Relaxed surfaces of AgAsGeHgBa4 (P4/mmm)

Miller indices refer to the conventional cell with roughly a = 5.7 Å, c = 8.1 Å. A slab's termination, or an adsorbate's site, needn't be the most stable one. Unless it was free, the lattice is the bulk crystal's, which may come from another functional.

A (101) slab (6 Ag, 6 As, 24 Ba, 6 Ge and 6 Hg atoms), relaxed in r2SCAN+rVV10:
48
Lattice="9.8506 0 0 0 11.3858 0 0 0 29.7377" pbc="T T F"
Ag 9.818 0.027 7.837
Hg 4.829 8.537 8.089
Ba 1.565 2.76 8.932
Ba 1.479 8.619 8.911
Ba 6.676 11.351 9.067
Ba 6.563 5.712 9.182
As 8.221 2.924 10.226
Ge 3.215 5.726 10.15
As 8.211 8.465 10.261
Ge 3.306 11.356 10.259
Ba 9.759 0.009 11.304
Ba 4.99 2.853 11.425
Ba 9.809 5.687 11.456
Ba 4.978 8.53 11.524
Hg 1.643 8.587 12.425
Ag 6.531 0.006 12.488
Hg 1.652 2.8 12.454
Ag 6.593 5.682 12.559
Ba 8.151 2.822 13.695
Ba 3.33 5.694 13.744
Ba 8.156 8.562 13.697
Ba 3.327 11.383 13.765
As 4.911 2.846 14.829
Ge 0.012 11.384 14.828
Ge 9.819 5.691 14.909
As 4.92 8.539 14.909
Ba 6.501 0.001 15.993
Ba 1.675 2.869 16.04
Ba 6.504 5.69 15.973
Ba 1.68 8.515 16.042
Ag 3.3 5.699 17.25
Ag 3.238 11.374 17.179
Hg 8.188 2.894 17.313
Hg 8.179 8.493 17.283
Ba 4.853 2.837 18.214
Ba 4.841 8.546 18.312
Ba 0.022 11.379 18.281
Ba 0.072 5.702 18.433
As 1.62 2.772 19.477
Ge 6.525 5.663 19.478
As 1.61 8.617 19.512
Ge 6.616 0.033 19.587
Ba 3.268 0.019 20.556
Ba 3.155 5.658 20.671
Ba 8.352 2.926 20.826
Ba 8.266 8.453 20.806
Hg 5.002 2.845 21.648
Ag 0.013 5.72 21.901

A (101) slab (3 Ag, 3 As, 12 Ba, 3 Ge and 3 Hg atoms), relaxed in r2SCAN+rVV10 with the first 8 atoms held:
24
Lattice="5.6929 0 0 0 9.8506 0 0 0 28.6209" pbc="T T F"
Hg 2.846 1.635 12.546
Ag 0 6.561 12.546
Ba 2.846 8.138 13.663
Ba 0 3.338 13.752
As 2.846 4.915 14.869
Ge 0 9.841 14.869
Ba 0 6.493 15.986
Ba 2.846 1.693 16.075
Ag 0 9.846 7.881
Hg 2.846 4.792 8.093
Ba 2.846 1.39 8.853
Ba 0 6.683 9.042
Ge 0 3.315 10.259
As 2.846 8.173 10.335
Ba 0 9.797 11.312
Ba 2.846 4.956 11.483
Ag 0 3.247 17.173
Hg 2.846 8.223 17.185
Ba 0 0.045 18.308
Ba 2.846 4.86 18.261
As 2.846 1.613 19.63
Ge 0 6.598 19.571
Ba 0 3.288 20.531
Ba 2.846 8.196 20.671

A (100) slab (3 Ag, 3 As, 12 Ba, 3 Ge and 3 Hg atoms), relaxed in r2SCAN+rVV10 with the first 8 atoms held:
24
Lattice="5.6929 0 0 0 8.0389 0 0 0 30.0322" pbc="T T F"
As 2.846 0 13.593
Ba 0 1.933 13.593
Hg 2.846 4.019 13.593
Ba 0 6.106 13.593
Ag 0 0 16.439
Ba 2.846 1.933 16.439
Ge 0 4.019 16.439
Ba 2.846 6.106 16.439
Ba 0 1.863 7.887
Ba 0 6.176 7.887
As 2.846 0 8.044
Hg 2.846 4.019 7.982
Ge 0 4.019 10.524
Ag 0 0 10.692
Ba 2.846 1.927 10.788
Ba 2.846 6.112 10.788
Ba 0 1.904 19.248
Ba 0 6.135 19.248
As 2.846 0 19.388
Hg 2.846 4.019 19.4
Ge 0 4.019 21.855
Ag 0 0 22.134
Ba 2.846 2.01 22.211
Ba 2.846 6.029 22.211

A (112) slab (4 Ag, 4 As, 16 Ba, 4 Ge and 4 Hg atoms), relaxed in r2SCAN+rVV10 with the first 16 atoms held:
32
Lattice="8.0509 0 0 0 11.3773 0 0 0 24.4422" pbc="T T F"
Ba 2.013 8.47 10.744
Ba 6.038 8.47 10.744
Ag 0 5.68 10.799
As 4.025 5.68 10.799
Hg 0 11.369 10.799
Ge 4.025 11.369 10.799
Ba 2.013 2.89 10.854
Ba 6.038 2.89 10.854
As 0 2.832 13.643
Ag 4.025 2.832 13.643
Ba 2.013 5.621 13.589
Ba 6.038 5.621 13.589
Ge 0 8.52 13.643
Hg 4.025 8.52 13.643
Ba 2.013 0.042 13.698
Ba 6.038 0.042 13.698
Ag 4.025 8.495 7.935
Ba 1.951 11.268 7.889
Ba 6.1 11.268 7.889
Hg 4.025 2.832 8.032
Ba 1.917 5.743 8.027
Ba 6.134 5.743 8.027
Ge 0 2.75 8.138
As 0 8.579 8.141
Ge 4.025 5.762 16.304
As 4.025 11.31 16.301
Ba 2.109 2.769 16.415
Ba 5.942 2.769 16.415
Hg 0 5.68 16.41
Ag 0 0.016 16.507
Ba 2.074 8.621 16.553
Ba 5.977 8.621 16.553

A (201) slab (4 Ag, 4 As, 16 Ba, 4 Ge and 4 Hg atoms), relaxed in r2SCAN+rVV10 with the first 12 atoms held:
32
Lattice="5.6929 0 0 0 17.056 0 0 0 26.5328" pbc="T T F"
Ba 2.846 7.499 11.873
Ba 0 16.028 11.873
Hg 2.846 0.939 12.57
Ge 0 9.467 12.57
Ba 0 2.906 13.266
Ba 2.846 11.434 13.266
As 2.846 4.728 13.911
Ag 0 13.256 13.911
Ba 0 6.549 14.556
Ba 2.846 15.077 14.556
Hg 2.846 8.517 15.253
Ge 0 17.045 15.253
Ba 0 4.586 8.041
Ag 0 15.242 8.502
As 2.846 6.41 8.635
Ba 2.846 16.842 9.11
Ba 0 8.254 9.166
Ge 0 1.85 9.979
Hg 2.846 10.366 9.951
Ba 0 12.536 10.482
Ba 2.846 3.778 10.687
Ag 0 5.632 11.198
As 2.846 14.218 11.338
Ba 0 10.555 15.761
Ba 2.846 1.886 15.947
Ag 0 3.784 16.632
As 2.846 12.34 16.66
Ba 0 14.2 17.193
Ba 2.846 5.769 17.349
Ge 0 7.89 17.719
Hg 2.846 16.098 17.888
Ba 2.846 9.677 18.566

A (312) slab (7 Ag, 7 As, 28 Ba, 7 Ge and 7 Hg atoms), relaxed in r2SCAN+rVV10:
56
Lattice="11.3773 0 0 -0.017 13.9377 0 0 0 25.721" pbc="T T F"
Ag 8.578 5.019 7.553
Ba 2.564 8.835 7.758
Ba 2.839 1.33 7.906
Ba 8.561 1.419 7.939
Ba 8.13 8.603 8.023
Hg 2.789 4.954 8.119
As 2.722 11.928 8.252
Ge 8.824 11.79 8.543
Hg 10.974 9.874 9.113
Ba 5.705 12.301 9.365
Ba 5.858 5.441 9.451
Ba 11.184 5.794 9.549
Ge 5.648 2.078 9.628
As 11.34 2.426 9.645
Ag 5.119 8.609 9.666
Ba 0.193 13.081 9.785
Ge 2.937 6.925 10.82
Ag 3.299 0.068 10.865
Hg 8.497 13.692 10.966
As 8.449 6.891 11.123
Ba 2.802 10.517 11.302
Ba 8.634 3.347 11.387
Ba 2.734 3.375 11.369
Ba 8.438 10.255 11.557
Ba 0.013 8.17 12.65
Ba 5.768 1.096 12.851
Ag 0 4.651 12.861
Hg 5.689 4.651 12.861
Ba 5.609 8.205 12.87
Ge -0.008 11.619 12.861
As 5.68 11.619 12.861
Ba 11.365 1.131 13.071
Ba 2.923 12.984 14.164
Ba 2.744 5.954 14.334
Ba 8.643 5.926 14.352
Ba 8.559 12.722 14.419
As 2.928 2.41 14.598
Hg 2.863 9.547 14.755
Ge 8.441 2.376 14.901
Ag 8.079 9.233 14.856
Ba 11.167 10.158 15.936
Ag 6.258 0.692 16.055
As 0.038 6.875 16.076
Ge 5.729 7.223 16.093
Ba 0.193 3.507 16.172
Ba 5.519 3.86 16.27
Ba 5.656 10.938 16.356
Hg 0.387 13.365 16.608
Ge 2.537 11.448 17.178
As 8.639 11.311 17.469
Hg 8.588 4.347 17.602
Ba 3.248 0.698 17.698
Ba 2.816 7.882 17.782
Ba 8.538 7.971 17.815
Ba 8.813 0.466 17.963
Ag 2.799 4.282 18.168

A (102) slab (4 Ag, 4 As, 16 Ba, 4 Ge and 4 Hg atoms), relaxed in r2SCAN+rVV10 with the first 16 atoms held:
32
Lattice="5.6929 0 0 0 13.9377 0 0 0 27.4185" pbc="T T F"
Ag 0 4.637 11.247
Ba 0 8.077 11.184
Ge 0 11.606 11.247
Ba 0 1.197 11.31
Ba 2.846 5.751 12.825
As 2.846 2.311 12.888
Hg 2.846 9.28 12.888
Ba 2.846 12.809 12.951
Ba 0 3.426 14.467
Ge 0 6.955 14.53
Ag 0 13.924 14.53
Ba 0 10.484 14.593
Ba 2.846 1.101 16.109
Hg 2.846 4.63 16.172
Ba 2.846 8.159 16.235
As 2.846 11.599 16.172
Ba 0 13.134 7.792
Ba 0 6.057 8.046
Ag 0 9.611 7.982
Ge 0 2.427 8.291
Hg 2.846 0.385 8.921
Ba 2.846 10.451 9.535
Ba 2.846 3.639 9.636
As 2.846 7.01 9.628
Ba 0 12.759 17.706
Ag 0 9.355 17.845
Ge 0 2.263 17.948
Ba 0 5.878 17.937
As 2.846 6.669 19.173
Hg 2.846 13.746 19.414
Ba 2.846 3.394 19.528
Ba 2.846 9.784 19.575

A (113) slab (10 Ag, 10 As, 40 Ba, 10 Ge and 10 Hg atoms), relaxed in r2SCAN+rVV10 with the first 28 atoms held:
80
Lattice="15.0555 0 0 -4.3052 15.5157 0 0 0 26.9531" pbc="T T F"
Ba 6.401 3.865 11.739
Ba 5.324 7.744 11.739
Ba 4.248 11.623 11.739
Ba 3.172 15.502 11.739
Hg 9.668 2.683 12.361
Ge 8.591 6.561 12.361
Hg 7.515 10.44 12.361
Ge 6.439 14.319 12.361
Ba 12.935 1.5 12.983
Ba 11.858 5.379 12.983
Ba 10.782 9.258 12.983
Ba 9.706 13.137 12.983
As 1.063 0.295 13.477
Ag -0.013 4.174 13.477
As -1.089 8.053 13.477
Ag -2.165 11.932 13.477
Ba 3.172 2.969 13.97
Ba 2.095 6.848 13.97
Ba 1.019 10.727 13.97
Ba -0.057 14.606 13.97
Ge 6.439 1.787 14.592
Hg 5.362 5.665 14.592
Ge 4.286 9.544 14.592
Hg 3.21 13.423 14.592
Ba 9.706 0.604 15.214
Ba 8.629 4.483 15.214
Ba 7.553 8.362 15.214
Ba 6.477 12.241 15.214
Hg -0.738 13.099 7.876
Ba 1.81 15.205 8.217
Ba 4.657 3.387 8.431
Ge 3.027 0.603 8.538
Ba 3.71 7.416 8.501
Ba 2.349 11.248 8.614
Ag 6.673 5.944 9.108
As 7.726 2.286 9.244
As 5.472 9.988 9.215
Ag 4.609 13.655 9.155
Ba 8.455 8.705 9.412
Ba 10.695 0.965 9.454
Ba 9.869 4.818 9.516
Ba 7.698 12.514 9.523
Hg 11.692 7.827 10.099
Hg 9.588 15.464 10.105
Ge 12.804 3.412 10.321
Ge 10.645 11.089 10.295
Ba 1.08 2.477 10.615
Ba -1.107 10.326 10.619
Ba -0.175 6.202 10.708
Ba -2.305 13.942 10.757
Ag 4.264 1.018 10.876
As 3.147 5.184 10.941
Ag 2.002 8.876 11.001
As 1.069 12.892 11.139
As 11.787 3.332 15.832
Ag 8.744 14.927 15.949
As 9.653 11.161 15.998
Ag 10.857 7.032 16.071
Ba -0.915 5.987 16.201
Ba -3.085 13.729 16.239
Ba -0.062 2.258 16.341
Ba -2.239 9.914 16.334
Ge 2.345 4.646 16.631
Ge 0.151 12.419 16.652
Hg 3.166 1.16 16.801
Hg 0.985 8.977 16.874
Ba 4.107 7.392 17.44
Ba 1.992 15.102 17.435
Ba 5.389 3.654 17.549
Ba 3.273 11.453 17.486
As 7.237 6.308 17.691
Ag 8.366 2.148 17.805
Ag 6.239 10.021 17.849
As 5.205 14.091 17.753
Ba 11.543 1.254 18.347
Ge 12.129 7.317 18.416
Ba 9.283 8.838 18.521
Ba 8.029 12.79 18.452
Ba 9.992 4.92 18.7
Hg 13.255 4.436 19.086

A (102) slab (8 Ag, 8 As, 32 Ba, 8 Ge and 8 Hg atoms), relaxed in r2SCAN+rVV10 with the first 24 atoms held:
64
Lattice="11.3858 0 0 0 13.9377 0 0 0 29.0602" pbc="T T F"
Ba 2.846 5.751 12.825
Ba 8.539 5.751 12.825
As 2.846 2.311 12.888
As 8.539 2.311 12.888
Hg 2.846 9.28 12.888
Hg 8.539 9.28 12.888
Ba 2.846 12.809 12.951
Ba 8.539 12.809 12.951
Ba 0 3.426 14.467
Ba 5.693 3.426 14.467
Ge 0 6.955 14.53
Ge 5.693 6.955 14.53
Ag 0 13.924 14.53
Ag 5.693 13.924 14.53
Ba 0 10.484 14.593
Ba 5.693 10.484 14.593
Ba 2.846 1.101 16.109
Ba 8.539 1.101 16.109
Hg 2.846 4.63 16.172
Hg 8.539 4.63 16.172
Ba 2.846 8.159 16.235
Ba 8.539 8.159 16.235
As 2.846 11.599 16.172
As 8.539 11.599 16.172
Ba 0 13.796 7.733
Ba 0 6.681 7.906
Ag 0 10.406 8.44
Ge 0 3.025 8.526
Ba 2.98 3.821 9.456
Ba 8.405 3.821 9.456
Ba 3.012 10.502 9.477
Ba 8.374 10.502 9.477
Hg 2.772 0.195 9.654
Hg 8.614 0.195 9.654
As 2.654 7.141 9.803
As 8.731 7.141 9.803
Ag 0 4.725 10.727
Ge 0 11.844 10.861
Ba 5.693 7.816 11.014
Ag 5.693 4.412 11.34
Ge 5.693 11.419 11.319
Ba 5.693 0.97 11.355
Ba 0 1.366 11.445
Ba 0 8.286 11.368
Ba 5.693 12.544 17.616
Ge 0 2.491 17.741
Ba 5.693 5.624 17.693
Ag 0 9.498 17.72
Ba 0 12.94 17.706
Ba 0 6.094 18.047
Ge 5.693 2.066 18.199
Ag 5.693 9.185 18.333
As 3.039 6.769 19.257
As 8.347 6.769 19.257
Hg 2.921 13.715 19.406
Hg 8.465 13.715 19.406
Ba 2.681 3.408 19.583
Ba 8.705 3.408 19.583
Ba 2.713 10.089 19.604
Ba 8.673 10.089 19.604
Ge 5.693 10.885 20.534
Ag 5.693 3.504 20.62
Ba 5.693 7.229 21.154
Ba 5.693 0.115 21.327

A (100) slab (6 Ag, 6 As, 24 Ba, 6 Ge and 6 Hg atoms), relaxed in r2SCAN+rVV10:
48
Lattice="5.6929 0 0 0 16.0779 0 0 0 32.8786" pbc="T T F"
Ag 0 0.078 7.767
Ba 2.846 1.753 7.866
Ba 2.846 6.091 7.967
Ge 0 4.177 8.267
Ba 0 14.304 10.52
Hg 2.846 3.985 10.578
Ba 0 9.801 10.622
As 2.846 7.955 10.696
Hg 2.846 12.046 10.735
As 2.846 0.114 10.804
Ba 0 1.984 10.804
Ba 0 5.984 11.053
Ge 0 12.042 13.19
Ag 0 0.033 13.544
Ba 2.846 14.173 13.533
Ba 2.846 1.968 13.6
Ba 2.846 6.094 13.595
Ag 0 8.057 13.635
Ba 2.846 9.974 13.553
Ge 0 4.019 13.899
Ba 0 9.959 16.346
Ba 0 14.128 16.287
Hg 2.846 4.022 16.37
As 2.846 8.026 16.421
Ba 0 1.92 16.532
Hg 2.846 12.061 16.509
As 2.846 16.064 16.457
Ba 0 6.089 16.591
Ge 0 12.058 18.98
Ag 0 0.018 19.244
Ba 2.846 1.935 19.326
Ba 2.846 6.134 19.345
Ag 0 8.072 19.335
Ba 2.846 10.007 19.279
Ba 2.846 14.133 19.283
Ge 0 4.003 19.689
Ba 0 14.023 21.826
Hg 2.846 4.007 22.144
As 2.846 8.153 22.074
Ba 0 10.023 22.075
As 2.846 15.994 22.182
Ba 0 1.762 22.257
Hg 2.846 12.024 22.301
Ba 0 6.265 22.359
Ge 0 12.216 24.612
Ba 2.846 14.13 24.912
Ba 2.846 9.792 25.013
Ag 0 8.117 25.112
